Relaxed structures from a DFT study of the reaction AlCl2* → AlCl* + Cl* (decomposition of an adsorbed fragment; the group's Cl moves to a surface Si atom that is two bonds from its site, and its Al atom bonds to a surface Si atom that is three or more bonds from its site) at the two atoms of one dimer (Si-AlCl2 and Si-Cl) on otherwise clean Si(001)-2×1

They can include metastable forms and reference structures, such as a clean host or a free molecule. Learned potentials proposed many of the starting structures, and made any amorphous part.

A slab (AlCl3H32Si112), relaxed in r2SCAN+rVV10 with the first 64 atoms held:
148
Lattice="15.3748 0 0 0 15.3748 0 0 0 25" pbc="T T F"
H 1.922 0.789 6
H 5.766 0.789 6
H 9.609 0.789 6
H 13.453 0.789 6
H 1.922 3.055 6
H 5.766 3.055 6
H 9.609 3.055 6
H 13.453 3.055 6
H 1.922 4.633 6
H 5.766 4.633 6
H 9.609 4.633 6
H 13.453 4.633 6
H 1.922 6.899 6
H 5.766 6.899 6
H 9.609 6.899 6
H 13.453 6.899 6
H 1.922 8.476 6
H 5.766 8.476 6
H 9.609 8.476 6
H 13.453 8.476 6
H 1.922 10.742 6
H 5.766 10.742 6
H 9.609 10.742 6
H 13.453 10.742 6
H 1.922 12.32 6
H 5.766 12.32 6
H 9.609 12.32 6
H 13.453 12.32 6
H 1.922 14.586 6
H 5.766 14.586 6
H 9.609 14.586 6
H 13.453 14.586 6
Si 1.922 1.922 6.968
Si 5.766 1.922 6.968
Si 9.609 1.922 6.968
Si 13.453 1.922 6.968
Si 1.922 5.766 6.968
Si 5.766 5.766 6.968
Si 9.609 5.766 6.968
Si 13.453 5.766 6.968
Si 1.922 9.609 6.968
Si 5.766 9.609 6.968
Si 9.609 9.609 6.968
Si 13.453 9.609 6.968
Si 1.922 13.453 6.968
Si 5.766 13.453 6.968
Si 9.609 13.453 6.968
Si 13.453 13.453 6.968
Si 0 1.922 8.327
Si 3.844 1.922 8.327
Si 7.687 1.922 8.327
Si 11.531 1.922 8.327
Si 0 5.766 8.327
Si 3.844 5.766 8.327
Si 7.687 5.766 8.327
Si 11.531 5.766 8.327
Si 0 9.609 8.327
Si 3.844 9.609 8.327
Si 7.687 9.609 8.327
Si 11.531 9.609 8.327
Si 0 13.453 8.327
Si 3.844 13.453 8.327
Si 7.687 13.453 8.327
Si 11.531 13.453 8.327
Si 3.909 0 9.681
Si 7.678 0 9.684
Si 11.598 0 9.683
Si 15.357 0 9.693
Si 3.854 3.842 9.68
Si 7.648 3.84 9.677
Si 11.554 3.846 9.697
Si 15.303 3.847 9.694
Si 3.902 7.687 9.67
Si 7.667 7.687 9.667
Si 11.59 7.687 9.68
Si 15.339 7.687 9.683
Si 3.855 11.533 9.681
Si 7.647 11.535 9.678
Si 11.554 11.529 9.697
Si 15.303 11.528 9.694
Si 1.957 0.002 10.944
Si 9.646 -0.001 10.94
Si 1.886 3.842 10.948
Si 1.939 7.687 10.916
Si 9.63 7.687 10.92
Si 1.885 11.533 10.948
Si 9.594 3.845 10.963
Si 9.594 11.529 10.964
Si 5.797 -0.001 11.133
Si 5.748 3.817 11.1
Si 5.789 7.688 11.109
Si 5.748 11.558 11.101
Si 13.478 0.002 11.157
Si 13.424 3.861 11.183
Si 13.467 7.687 11.158
Si 13.423 11.515 11.182
Si 1.928 1.923 12.282
Si 9.615 1.912 12.279
Si 1.914 5.782 12.254
Si 9.573 5.784 12.257
Si 1.915 9.592 12.253
Si 9.573 9.589 12.257
Si 1.926 13.455 12.278
Si 9.614 13.461 12.278
Si 5.772 1.917 12.536
Si 5.797 5.733 12.467
Si 5.798 9.642 12.468
Si 5.773 13.457 12.539
Si 13.442 1.924 12.579
Si 13.443 5.802 12.612
Si 13.441 9.572 12.61
Si 13.441 13.453 12.576
Si 7.779 5.727 13.746
Si 3.79 5.821 13.696
Si 3.79 9.556 13.696
Si 7.78 9.647 13.747
Si 3.758 1.812 13.805
Si 11.411 1.802 13.84
Si 0.111 2.029 13.816
Si 7.787 2.018 13.801
Si 11.35 5.842 13.827
Si 11.35 9.53 13.827
Si 0.11 13.353 13.811
Si 7.789 13.352 13.803
Si 3.753 13.566 13.802
Si 11.411 13.573 13.837
Si 0.148 5.699 13.856
Si 0.145 9.672 13.853
Si 1.011 0.002 14.546
Si 2.886 3.841 14.542
Si 10.457 3.811 14.538
Si 2.887 11.535 14.543
Si 10.46 11.562 14.535
Si 8.668 15.373 14.559
Si 1.105 7.687 14.685
Si 7.981 7.686 15.034
Si 3.521 7.689 15.114
Si 10.474 7.687 15.1
Si 8.245 3.879 15.193
Si 8.252 11.492 15.197
Si 3.236 0.001 15.267
Si 10.891 -0.001 15.307
Si 0.662 3.846 15.269
Si 0.66 11.531 15.254
Al 5.884 7.703 16.553
Cl 11.313 7.687 17
Cl 5.685 9.577 17.531
Cl 5.681 5.876 17.611

A slab (AlCl3H32Si112), relaxed in r2SCAN+rVV10 with the first 64 atoms held:
148
Lattice="15.3748 0 0 0 15.3748 0 0 0 25" pbc="T T F"
H 1.922 0.789 6
H 5.766 0.789 6
H 9.609 0.789 6
H 13.453 0.789 6
H 1.922 3.055 6
H 5.766 3.055 6
H 9.609 3.055 6
H 13.453 3.055 6
H 1.922 4.633 6
H 5.766 4.633 6
H 9.609 4.633 6
H 13.453 4.633 6
H 1.922 6.899 6
H 5.766 6.899 6
H 9.609 6.899 6
H 13.453 6.899 6
H 1.922 8.476 6
H 5.766 8.476 6
H 9.609 8.476 6
H 13.453 8.476 6
H 1.922 10.742 6
H 5.766 10.742 6
H 9.609 10.742 6
H 13.453 10.742 6
H 1.922 12.32 6
H 5.766 12.32 6
H 9.609 12.32 6
H 13.453 12.32 6
H 1.922 14.586 6
H 5.766 14.586 6
H 9.609 14.586 6
H 13.453 14.586 6
Si 1.922 1.922 6.968
Si 5.766 1.922 6.968
Si 9.609 1.922 6.968
Si 13.453 1.922 6.968
Si 1.922 5.766 6.968
Si 5.766 5.766 6.968
Si 9.609 5.766 6.968
Si 13.453 5.766 6.968
Si 1.922 9.609 6.968
Si 5.766 9.609 6.968
Si 9.609 9.609 6.968
Si 13.453 9.609 6.968
Si 1.922 13.453 6.968
Si 5.766 13.453 6.968
Si 9.609 13.453 6.968
Si 13.453 13.453 6.968
Si 0 1.922 8.327
Si 3.844 1.922 8.327
Si 7.687 1.922 8.327
Si 11.531 1.922 8.327
Si 0 5.766 8.327
Si 3.844 5.766 8.327
Si 7.687 5.766 8.327
Si 11.531 5.766 8.327
Si 0 9.609 8.327
Si 3.844 9.609 8.327
Si 7.687 9.609 8.327
Si 11.531 9.609 8.327
Si 0 13.453 8.327
Si 3.844 13.453 8.327
Si 7.687 13.453 8.327
Si 11.531 13.453 8.327
Si 3.908 0 9.681
Si 7.678 0 9.684
Si 11.598 0 9.683
Si 15.357 0 9.693
Si 3.855 3.842 9.68
Si 7.648 3.84 9.677
Si 11.554 3.847 9.698
Si 15.303 3.847 9.694
Si 3.902 7.687 9.67
Si 7.668 7.687 9.667
Si 11.59 7.687 9.68
Si 15.339 7.687 9.683
Si 3.855 11.533 9.681
Si 7.649 11.535 9.678
Si 11.556 11.529 9.697
Si 15.304 11.527 9.695
Si 9.646 0.003 10.941
Si 1.886 3.839 10.947
Si 1.938 7.687 10.915
Si 9.63 7.689 10.921
Si 1.887 11.532 10.949
Si 1.957 15.373 10.945
Si 9.593 3.849 10.964
Si 9.596 11.531 10.964
Si 5.797 -0.001 11.132
Si 5.749 3.816 11.099
Si 5.789 7.688 11.108
Si 5.749 11.558 11.1
Si 13.479 0.001 11.157
Si 13.424 3.861 11.183
Si 13.467 7.687 11.158
Si 13.425 11.515 11.182
Si 1.926 1.919 12.279
Si 9.613 1.916 12.279
Si 1.913 5.781 12.25
Si 9.571 5.788 12.26
Si 1.917 9.59 12.253
Si 9.578 9.592 12.257
Si 1.928 13.452 12.281
Si 9.617 13.464 12.279
Si 5.772 1.916 12.535
Si 5.798 5.733 12.465
Si 5.798 9.641 12.466
Si 5.773 13.457 12.536
Si 13.441 1.924 12.578
Si 13.441 5.803 12.612
Si 13.444 9.572 12.611
Si 13.446 13.453 12.577
Si 7.776 5.731 13.75
Si 3.789 5.813 13.691
Si 3.792 9.549 13.695
Si 7.781 9.647 13.741
Si 3.757 1.805 13.802
Si 11.409 1.808 13.838
Si 0.111 2.02 13.814
Si 7.786 2.022 13.801
Si 11.348 5.845 13.83
Si 11.355 9.531 13.827
Si 0.113 13.349 13.816
Si 7.789 13.36 13.799
Si 3.757 13.557 13.804
Si 11.415 13.577 13.835
Si 0.147 5.702 13.852
Si 0.149 9.669 13.854
Si 2.883 3.832 14.536
Si 10.456 3.816 14.544
Si 10.472 11.565 14.533
Si 1.012 15.371 14.55
Si 8.671 0.004 14.558
Si 2.896 11.526 14.551
Si 1.108 7.685 14.682
Si 7.978 7.693 15.037
Si 3.522 7.679 15.109
Si 10.472 7.691 15.101
Si 8.241 3.882 15.197
Si 8.264 11.496 15.173
Si 10.893 0.003 15.303
Si 0.663 3.844 15.255
Si 0.668 11.525 15.259
Si 3.239 15.37 15.264
Al 5.876 7.819 16.548
Cl 11.31 7.69 17.001
Cl 5.621 9.816 17.252
Cl 5.713 6.178 17.87

A slab (AlCl3H32Si112), relaxed in r2SCAN+rVV10 with the first 64 atoms held:
148
Lattice="15.3748 0 0 0 15.3748 0 0 0 25" pbc="T T F"
H 1.922 0.789 6
H 5.766 0.789 6
H 9.609 0.789 6
H 13.453 0.789 6
H 1.922 3.055 6
H 5.766 3.055 6
H 9.609 3.055 6
H 13.453 3.055 6
H 1.922 4.633 6
H 5.766 4.633 6
H 9.609 4.633 6
H 13.453 4.633 6
H 1.922 6.899 6
H 5.766 6.899 6
H 9.609 6.899 6
H 13.453 6.899 6
H 1.922 8.476 6
H 5.766 8.476 6
H 9.609 8.476 6
H 13.453 8.476 6
H 1.922 10.742 6
H 5.766 10.742 6
H 9.609 10.742 6
H 13.453 10.742 6
H 1.922 12.32 6
H 5.766 12.32 6
H 9.609 12.32 6
H 13.453 12.32 6
H 1.922 14.586 6
H 5.766 14.586 6
H 9.609 14.586 6
H 13.453 14.586 6
Si 1.922 1.922 6.968
Si 5.766 1.922 6.968
Si 9.609 1.922 6.968
Si 13.453 1.922 6.968
Si 1.922 5.766 6.968
Si 5.766 5.766 6.968
Si 9.609 5.766 6.968
Si 13.453 5.766 6.968
Si 1.922 9.609 6.968
Si 5.766 9.609 6.968
Si 9.609 9.609 6.968
Si 13.453 9.609 6.968
Si 1.922 13.453 6.968
Si 5.766 13.453 6.968
Si 9.609 13.453 6.968
Si 13.453 13.453 6.968
Si 0 1.922 8.327
Si 3.844 1.922 8.327
Si 7.687 1.922 8.327
Si 11.531 1.922 8.327
Si 0 5.766 8.327
Si 3.844 5.766 8.327
Si 7.687 5.766 8.327
Si 11.531 5.766 8.327
Si 0 9.609 8.327
Si 3.844 9.609 8.327
Si 7.687 9.609 8.327
Si 11.531 9.609 8.327
Si 0 13.453 8.327
Si 3.844 13.453 8.327
Si 7.687 13.453 8.327
Si 11.531 13.453 8.327
Si 3.895 0.002 9.682
Si 7.65 0.002 9.685
Si 11.558 0.003 9.703
Si 3.872 3.838 9.685
Si 7.643 3.843 9.685
Si 11.578 3.837 9.665
Si 15.336 3.842 9.671
Si 3.887 7.691 9.67
Si 7.654 7.687 9.672
Si 11.589 7.696 9.679
Si 15.35 7.691 9.688
Si 3.875 11.53 9.696
Si 7.649 11.53 9.7
Si 11.553 11.525 9.691
Si 15.319 11.531 9.677
Si 15.343 15.373 9.692
Si 1.941 0.002 10.944
Si 1.906 3.845 10.943
Si 9.623 3.83 10.916
Si 1.944 7.69 10.943
Si 9.62 7.705 10.916
Si 1.896 11.534 10.94
Si 9.589 0.015 10.977
Si 9.603 11.516 10.982
Si 5.775 0.006 11.144
Si 5.75 3.827 11.142
Si 13.455 3.84 11.114
Si 5.766 7.693 11.112
Si 13.47 7.699 11.146
Si 13.438 11.528 11.135
Si 5.762 11.53 11.164
Si 13.456 15.367 11.151
Si 9.69 5.767 12.175
Si 1.92 1.925 12.272
Si 9.554 1.952 12.297
Si 1.938 5.768 12.27
Si 1.907 9.614 12.268
Si 9.597 9.578 12.306
Si 1.917 13.454 12.269
Si 9.6 13.455 12.295
Si 13.47 1.93 12.532
Si 5.749 5.773 12.5
Si 13.494 5.755 12.518
Si 5.769 1.917 12.578
Si 5.746 9.589 12.556
Si 13.434 9.62 12.562
Si 13.446 13.44 12.558
Si 5.761 13.464 12.562
Si 7.854 5.76 13.575
Si 11.458 5.764 13.723
Si 3.732 1.815 13.808
Si 0.108 2.04 13.81
Si 11.426 1.959 13.752
Si 0.123 5.653 13.799
Si 3.75 5.879 13.809
Si 3.719 9.5 13.803
Si 7.756 9.51 13.845
Si 0.092 9.726 13.805
Si 11.392 9.661 13.809
Si 0.102 13.342 13.806
Si 11.422 13.336 13.826
Si 3.729 13.569 13.808
Si 7.784 13.557 13.826
Si 7.789 1.89 13.867
Si 0.976 0.002 14.538
Si 2.864 3.85 14.547
Si 0.977 7.694 14.528
Si 2.852 11.536 14.539
Si 8.683 11.533 14.574
Si 10.505 15.349 14.556
Si 10.838 7.669 14.948
Si 8.377 3.912 14.994
Si 10.773 3.879 14.951
Si 8.431 7.564 15.038
Si 10.9 11.501 15.239
Si 3.198 0.005 15.266
Si 8.296 0.015 15.253
Si 0.636 3.851 15.274
Si 3.196 7.691 15.259
Si 0.63 11.532 15.267
Al 7.521 5.725 16.391
Cl 11.576 3.839 16.866
Cl 11.641 7.652 16.866
Cl 5.641 5.678 17.335

A slab (AlCl3H32Si112), relaxed in r2SCAN+rVV10 with the first 64 atoms held:
148
Lattice="15.3748 0 0 0 15.3748 0 0 0 25" pbc="T T F"
H 1.922 0.789 6
H 5.766 0.789 6
H 9.609 0.789 6
H 13.453 0.789 6
H 1.922 3.055 6
H 5.766 3.055 6
H 9.609 3.055 6
H 13.453 3.055 6
H 1.922 4.633 6
H 5.766 4.633 6
H 9.609 4.633 6
H 13.453 4.633 6
H 1.922 6.899 6
H 5.766 6.899 6
H 9.609 6.899 6
H 13.453 6.899 6
H 1.922 8.476 6
H 5.766 8.476 6
H 9.609 8.476 6
H 13.453 8.476 6
H 1.922 10.742 6
H 5.766 10.742 6
H 9.609 10.742 6
H 13.453 10.742 6
H 1.922 12.32 6
H 5.766 12.32 6
H 9.609 12.32 6
H 13.453 12.32 6
H 1.922 14.586 6
H 5.766 14.586 6
H 9.609 14.586 6
H 13.453 14.586 6
Si 1.922 1.922 6.968
Si 5.766 1.922 6.968
Si 9.609 1.922 6.968
Si 13.453 1.922 6.968
Si 1.922 5.766 6.968
Si 5.766 5.766 6.968
Si 9.609 5.766 6.968
Si 13.453 5.766 6.968
Si 1.922 9.609 6.968
Si 5.766 9.609 6.968
Si 9.609 9.609 6.968
Si 13.453 9.609 6.968
Si 1.922 13.453 6.968
Si 5.766 13.453 6.968
Si 9.609 13.453 6.968
Si 13.453 13.453 6.968
Si 0 1.922 8.327
Si 3.844 1.922 8.327
Si 7.687 1.922 8.327
Si 11.531 1.922 8.327
Si 0 5.766 8.327
Si 3.844 5.766 8.327
Si 7.687 5.766 8.327
Si 11.531 5.766 8.327
Si 0 9.609 8.327
Si 3.844 9.609 8.327
Si 7.687 9.609 8.327
Si 11.531 9.609 8.327
Si 0 13.453 8.327
Si 3.844 13.453 8.327
Si 7.687 13.453 8.327
Si 11.531 13.453 8.327
Si 3.869 0.001 9.684
Si 7.633 0.008 9.696
Si 11.546 0.006 9.697
Si 3.886 3.838 9.674
Si 7.649 3.84 9.673
Si 11.603 3.835 9.672
Si 15.369 3.84 9.679
Si 3.85 7.692 9.681
Si 7.625 7.687 9.679
Si 11.577 7.697 9.672
Si 15.33 7.692 9.674
Si 3.892 11.529 9.689
Si 7.664 11.53 9.697
Si 11.578 11.524 9.705
Si 15.353 11.531 9.693
Si 15.324 15.372 9.676
Si 9.633 3.829 10.899
Si 9.606 7.725 10.903
Si 1.901 15.369 10.935
Si 9.585 0.021 10.984
Si 1.945 3.852 10.956
Si 1.892 7.691 10.951
Si 1.941 11.518 10.959
Si 9.619 11.517 10.986
Si 5.767 3.831 11.122
Si 13.489 3.844 11.125
Si 5.731 7.7 11.125
Si 13.452 7.707 11.129
Si 5.783 11.524 11.149
Si 13.437 15.359 11.134
Si 5.745 0.002 11.153
Si 13.472 11.518 11.16
Si 9.647 5.771 12.145
Si 1.918 1.913 12.256
Si 9.532 1.977 12.319
Si 1.934 5.769 12.275
Si 1.918 9.604 12.288
Si 9.595 9.581 12.322
Si 1.918 13.455 12.265
Si 9.596 13.458 12.305
Si 13.511 1.916 12.522
Si 5.705 5.763 12.49
Si 13.546 5.773 12.507
Si 5.743 1.926 12.563
Si 5.712 9.603 12.564
Si 13.469 9.6 12.584
Si 13.47 13.45 12.563
Si 5.743 13.45 12.555
Si 7.811 5.772 13.55
Si 11.486 5.826 13.668
Si 0.136 1.812 13.816
Si 11.479 1.9 13.773
Si 3.717 2.027 13.803
Si 3.711 5.726 13.79
Si 0.145 5.91 13.839
Si 0.121 9.465 13.845
Si 7.732 9.527 13.837
Si 11.407 9.644 13.814
Si 3.689 9.65 13.809
Si 3.722 13.337 13.813
Si 11.436 13.339 13.825
Si 0.124 13.55 13.813
Si 7.766 13.553 13.818
Si 7.746 1.886 13.874
Si 1.004 3.865 14.527
Si 10.559 3.885 14.504
Si 1.001 11.504 14.532
Si 10.447 15.325 14.547
Si 2.846 15.369 14.546
Si 8.677 11.535 14.572
Si 8.257 3.944 15.008
Si 8.375 7.553 15.002
Si 3.093 7.68 14.964
Si 10.78 7.662 14.95
Si 3.228 3.87 15.214
Si 3.218 11.504 15.238
Si 10.894 11.499 15.213
Si 8.247 0.013 15.259
Si 0.669 7.686 15.344
Si 0.623 15.367 15.278
Al 7.782 5.8 16.622
Cl 4.137 7.643 16.787
Cl 11.53 7.514 16.886
Cl 6.95 5.685 18.527

A slab (AlCl3H32Si112), relaxed in r2SCAN+rVV10 with the first 64 atoms held:
148
Lattice="15.3748 0 0 0 15.3748 0 0 0 25" pbc="T T F"
H 1.922 0.789 6
H 5.766 0.789 6
H 9.609 0.789 6
H 13.453 0.789 6
H 1.922 3.055 6
H 5.766 3.055 6
H 9.609 3.055 6
H 13.453 3.055 6
H 1.922 4.633 6
H 5.766 4.633 6
H 9.609 4.633 6
H 13.453 4.633 6
H 1.922 6.899 6
H 5.766 6.899 6
H 9.609 6.899 6
H 13.453 6.899 6
H 1.922 8.476 6
H 5.766 8.476 6
H 9.609 8.476 6
H 13.453 8.476 6
H 1.922 10.742 6
H 5.766 10.742 6
H 9.609 10.742 6
H 13.453 10.742 6
H 1.922 12.32 6
H 5.766 12.32 6
H 9.609 12.32 6
H 13.453 12.32 6
H 1.922 14.586 6
H 5.766 14.586 6
H 9.609 14.586 6
H 13.453 14.586 6
Si 1.922 1.922 6.968
Si 5.766 1.922 6.968
Si 9.609 1.922 6.968
Si 13.453 1.922 6.968
Si 1.922 5.766 6.968
Si 5.766 5.766 6.968
Si 9.609 5.766 6.968
Si 13.453 5.766 6.968
Si 1.922 9.609 6.968
Si 5.766 9.609 6.968
Si 9.609 9.609 6.968
Si 13.453 9.609 6.968
Si 1.922 13.453 6.968
Si 5.766 13.453 6.968
Si 9.609 13.453 6.968
Si 13.453 13.453 6.968
Si 0 1.922 8.327
Si 3.844 1.922 8.327
Si 7.687 1.922 8.327
Si 11.531 1.922 8.327
Si 0 5.766 8.327
Si 3.844 5.766 8.327
Si 7.687 5.766 8.327
Si 11.531 5.766 8.327
Si 0 9.609 8.327
Si 3.844 9.609 8.327
Si 7.687 9.609 8.327
Si 11.531 9.609 8.327
Si 0 13.453 8.327
Si 3.844 13.453 8.327
Si 7.687 13.453 8.327
Si 11.531 13.453 8.327
Si 3.904 0.001 9.686
Si 7.67 0 9.691
Si 11.577 0.005 9.698
Si 15.35 0 9.689
Si 3.86 3.839 9.68
Si 7.635 3.844 9.681
Si 11.568 3.835 9.671
Si 15.322 3.841 9.677
Si 3.899 7.693 9.675
Si 7.663 7.688 9.677
Si 11.598 7.693 9.673
Si 15.363 7.689 9.682
Si 3.866 11.529 9.692
Si 7.629 11.528 9.693
Si 11.534 11.527 9.695
Si 15.31 11.533 9.679
Si 1.948 0.004 10.942
Si 1.897 3.846 10.943
Si 9.606 3.823 10.918
Si 1.952 7.691 10.943
Si 9.638 7.699 10.915
Si 1.889 11.535 10.937
Si 9.62 0.01 10.978
Si 9.571 11.51 10.98
Si 5.739 3.836 11.128
Si 13.441 3.832 11.13
Si 5.779 7.703 11.126
Si 13.484 7.691 11.13
Si 13.421 11.539 11.136
Si 5.793 15.373 11.148
Si 13.471 0.003 11.151
Si 5.745 11.524 11.16
Si 9.69 5.762 12.176
Si 1.916 1.925 12.272
Si 9.606 1.945 12.301
Si 1.938 5.769 12.27
Si 1.91 9.616 12.266
Si 9.548 9.571 12.302
Si 9.599 13.447 12.294
Si 1.916 13.455 12.266
Si 5.75 5.77 12.5
Si 13.494 5.761 12.518
Si 13.458 9.615 12.533
Si 5.75 1.926 12.555
Si 13.444 1.924 12.562
Si 5.767 9.599 12.578
Si 5.761 13.454 12.563
Si 13.444 13.453 12.56
Si 7.855 5.765 13.577
Si 11.459 5.761 13.724
Si 3.727 1.818 13.808
Si 11.401 1.863 13.805
Si 0.102 2.037 13.81
Si 7.765 1.999 13.837
Si 0.122 5.654 13.799
Si 3.751 5.879 13.808
Si 3.724 9.508 13.8
Si 11.416 9.57 13.76
Si 0.098 9.726 13.804
Si 0.103 13.349 13.804
Si 7.785 13.346 13.829
Si 3.728 13.564 13.806
Si 11.418 13.562 13.83
Si 7.782 9.622 13.876
Si 0.986 0.006 14.539
Si 2.861 3.854 14.547
Si 0.981 7.693 14.527
Si 2.84 11.535 14.539
Si 10.491 11.553 14.562
Si 8.701 15.362 14.579
Si 10.844 3.851 14.941
Si 8.444 3.943 15.017
Si 8.368 7.599 15.016
Si 10.771 7.643 14.958
Si 10.919 0.026 15.246
Si 3.209 0.003 15.266
Si 0.633 3.849 15.272
Si 3.198 7.696 15.252
Si 0.616 11.537 15.267
Si 8.283 11.507 15.254
Al 7.515 5.743 16.379
Cl 11.629 3.869 16.865
Cl 11.591 7.686 16.868
Cl 5.62 5.616 17.288

A slab (AlCl3H32Si112), relaxed in r2SCAN+rVV10 with the first 64 atoms held:
148
Lattice="15.3748 0 0 0 15.3748 0 0 0 25" pbc="T T F"
H 1.922 0.789 6
H 5.766 0.789 6
H 9.609 0.789 6
H 13.453 0.789 6
H 1.922 3.055 6
H 5.766 3.055 6
H 9.609 3.055 6
H 13.453 3.055 6
H 1.922 4.633 6
H 5.766 4.633 6
H 9.609 4.633 6
H 13.453 4.633 6
H 1.922 6.899 6
H 5.766 6.899 6
H 9.609 6.899 6
H 13.453 6.899 6
H 1.922 8.476 6
H 5.766 8.476 6
H 9.609 8.476 6
H 13.453 8.476 6
H 1.922 10.742 6
H 5.766 10.742 6
H 9.609 10.742 6
H 13.453 10.742 6
H 1.922 12.32 6
H 5.766 12.32 6
H 9.609 12.32 6
H 13.453 12.32 6
H 1.922 14.586 6
H 5.766 14.586 6
H 9.609 14.586 6
H 13.453 14.586 6
Si 1.922 1.922 6.968
Si 5.766 1.922 6.968
Si 9.609 1.922 6.968
Si 13.453 1.922 6.968
Si 1.922 5.766 6.968
Si 5.766 5.766 6.968
Si 9.609 5.766 6.968
Si 13.453 5.766 6.968
Si 1.922 9.609 6.968
Si 5.766 9.609 6.968
Si 9.609 9.609 6.968
Si 13.453 9.609 6.968
Si 1.922 13.453 6.968
Si 5.766 13.453 6.968
Si 9.609 13.453 6.968
Si 13.453 13.453 6.968
Si 0 1.922 8.327
Si 3.844 1.922 8.327
Si 7.687 1.922 8.327
Si 11.531 1.922 8.327
Si 0 5.766 8.327
Si 3.844 5.766 8.327
Si 7.687 5.766 8.327
Si 11.531 5.766 8.327
Si 0 9.609 8.327
Si 3.844 9.609 8.327
Si 7.687 9.609 8.327
Si 11.531 9.609 8.327
Si 0 13.453 8.327
Si 3.844 13.453 8.327
Si 7.687 13.453 8.327
Si 11.531 13.453 8.327
Si 3.903 0.002 9.681
Si 7.68 0.009 9.702
Si 11.574 0.006 9.707
Si 3.862 3.84 9.678
Si 7.632 3.843 9.678
Si 11.569 3.834 9.668
Si 15.33 3.839 9.672
Si 3.892 7.691 9.671
Si 7.656 7.688 9.672
Si 11.589 7.695 9.679
Si 15.357 7.692 9.682
Si 3.865 11.529 9.694
Si 7.638 11.527 9.693
Si 11.546 11.527 9.693
Si 15.311 11.532 9.681
Si 15.349 15.372 9.691
Si 1.902 3.846 10.941
Si 9.605 3.831 10.913
Si 1.947 7.694 10.942
Si 9.623 7.738 10.92
Si 1.889 11.534 10.942
Si 1.949 15.371 10.941
Si 9.63 0.009 11.014
Si 9.586 11.512 10.972
Si 5.739 3.836 11.13
Si 13.448 3.826 11.118
Si 5.771 7.704 11.115
Si 13.479 7.711 11.133
Si 13.431 11.53 11.142
Si 5.789 15.369 11.139
Si 5.75 11.522 11.152
Si 13.47 15.349 11.158
Si 9.659 5.781 12.147
Si 1.923 1.922 12.261
Si 9.587 1.979 12.341
Si 1.937 5.769 12.264
Si 1.911 9.614 12.273
Si 9.604 9.595 12.324
Si 9.651 13.431 12.302
Si 1.92 13.454 12.275
Si 13.483 1.915 12.541
Si 5.735 5.775 12.495
Si 13.521 5.76 12.485
Si 5.735 1.92 12.55
Si 5.765 9.595 12.567
Si 13.425 9.618 12.563
Si 13.425 13.431 12.581
Si 5.761 13.452 12.551
Si 7.837 5.778 13.575
Si 11.481 5.82 13.661
Si 3.72 1.812 13.811
Si 11.481 1.799 13.841
Si 0.124 2.026 13.806
Si 0.128 5.656 13.797
Si 3.743 5.882 13.81
Si 3.73 9.505 13.8
Si 7.787 9.589 13.839
Si 0.088 9.728 13.801
Si 11.398 9.706 13.823
Si 0.097 13.336 13.807
Si 11.4 13.333 13.85
Si 7.799 13.366 13.779
Si 3.737 13.561 13.808
Si 7.731 1.981 13.857
Si 10.679 3.84 14.533
Si 2.859 3.852 14.544
Si 0.98 7.702 14.525
Si 2.856 11.532 14.546
Si 0.991 15.36 14.538
Si 8.687 15.356 14.58
Si 10.819 7.685 14.932
Si 8.38 3.939 15.025
Si 8.413 7.607 14.997
Si 8.554 11.491 15.035
Si 10.911 15.292 15.126
Si 0.632 3.846 15.268
Si 3.198 7.697 15.257
Si 0.63 11.529 15.267
Si 10.951 11.505 15.309
Si 3.214 15.371 15.272
Al 7.551 5.809 16.388
Cl 11.606 7.527 16.854
Cl 7.564 11.545 16.877
Cl 5.676 5.618 17.317
